Relaxed structures: P4/nmm PrOCl(001) on Fd-3m C(100)

2 cells of PrOCl(001) on 5 of C(100), with [1-10] along [01-3]; the film is strained by −2.2% and −2.2% in the plane and +2.7% along its normal. The learned potential PET-MAD placed the film on the substrate, for up to three pairs of terminations. DFT then relaxed up to 6 Å on each side of the interface, with the rest of the substrate held and the rest of the film rigid, and the same atoms of each slab alone.

The strained slab of P4/nmm PrOCl(001) alone (12 Cl, 12 O and 12 Pr atoms), relaxed in r2SCAN+rVV10:
36
Lattice="2.5165 5.0329 0 -5.0329 2.5165 0 0 0 33.6" pbc="T T F"
Cl -2.348 3.692 7.137
Cl 1.426 4.95 7.137
Pr 0.168 2.434 8.575
Pr -1.09 6.209 8.575
O -1.719 1.805 9.816
O -4.236 3.063 9.816
O -0.461 4.322 9.816
O -2.977 5.58 9.816
Pr -2.348 3.693 11.057
Pr 1.426 4.951 11.057
Cl 0.168 2.434 12.417
Cl -1.09 6.209 12.417
Cl -2.348 3.694 14.201
Cl 1.427 4.952 14.201
Pr 0.168 2.436 15.557
Pr -1.09 6.211 15.557
O -1.72 1.807 16.799
O -4.236 3.065 16.803
O -0.462 4.323 16.803
O -2.978 5.581 16.799
Pr -2.348 3.695 18.043
Pr 1.426 4.953 18.043
Cl 0.168 2.434 19.402
Cl -1.09 6.209 19.402
Cl -2.348 3.694 21.186
Cl 1.427 4.952 21.186
Pr 0.166 2.437 22.583
Pr -1.092 6.212 22.583
O -1.716 1.808 23.844
O -4.233 3.065 23.848
O -0.458 4.323 23.848
O -2.974 5.583 23.844
Pr -2.349 3.694 25.113
Pr 1.425 4.952 25.113
Cl 0.167 2.435 26.566
Cl -1.092 6.21 26.566
